Relaxed surfaces of CdIn2SnAs4 (I-42m)

Miller indices refer to the conventional cell with roughly a = 6.2 Å, c = 12.3 Å. A slab's termination, or an adsorbate's site, needn't be the most stable one. Unless it was free, the lattice is the bulk crystal's, which may come from another functional.

A (103) slab (32 As, 8 Cd, 16 In and 8 Sn atoms), relaxed in r2SCAN+rVV10:
64
Lattice="6.0993 0 0 0 21.9159 0 0 0 27.8077" pbc="T T F"
As 1.551 5.408 7.33
Sn 0.755 2.93 7.753
As 3.653 15.471 8.098
As 1.877 9.654 8.185
As 4.596 20.179 8.218
In 0.431 7.475 8.476
In 3.171 18.01 8.751
As 4.52 2.787 9.007
Cd 3.286 0.376 9.066
Cd 0.595 11.684 9.188
As 1.802 14.186 9.283
In 3.093 4.986 9.442
In 5.781 15.717 9.835
As 4.545 7.117 10.107
As 1.134 17.903 10.348
Sn 3.134 9.309 10.449
Sn 5.873 20.101 10.506
As 1.35 0.27 10.859
As 4.632 11.452 10.92
In 5.988 2.46 11.222
In 2.964 13.491 11.55
As 1.524 4.541 11.568
As 4.522 15.495 12.126
Cd 0.084 6.679 12.157
Cd 2.854 17.552 12.362
As 1.602 8.825 12.561
As 4.395 19.696 12.645
In 2.84 21.787 13.025
In 6.065 10.839 13.076
As 4.445 1.981 13.296
As 1.483 12.923 13.638
Sn 3.017 4.13 13.665
Sn 6.067 15.013 14.143
As 4.533 6.22 14.169
As 1.396 17.162 14.512
In 3.016 8.304 14.732
In 5.889 19.272 14.782
As 4.652 10.317 15.246
As 1.345 21.363 15.163
Cd 5.904 1.591 15.446
As 1.472 3.648 15.682
Cd 3.134 12.464 15.651
As 4.573 14.602 16.24
In 6.014 5.652 16.258
In 2.939 16.683 16.586
As 1.582 7.691 16.888
As 4.399 18.873 16.949
Sn 2.824 20.958 17.302
Sn 0.084 9.834 17.359
As 4.184 1.24 17.46
As 1.496 12.026 17.7
In 2.732 3.425 17.973
In 0.043 14.157 18.366
As 4.852 4.956 18.525
Cd 3.645 7.459 18.619
Cd 0.236 18.767 18.741
As 1.47 16.356 18.8
In 0.122 1.133 19.056
In 3.48 11.668 19.332
As 4.927 9.489 19.623
As 1.546 20.88 19.59
As 0.603 3.672 19.71
Sn 3.805 16.213 20.055
As 4.601 13.735 20.478
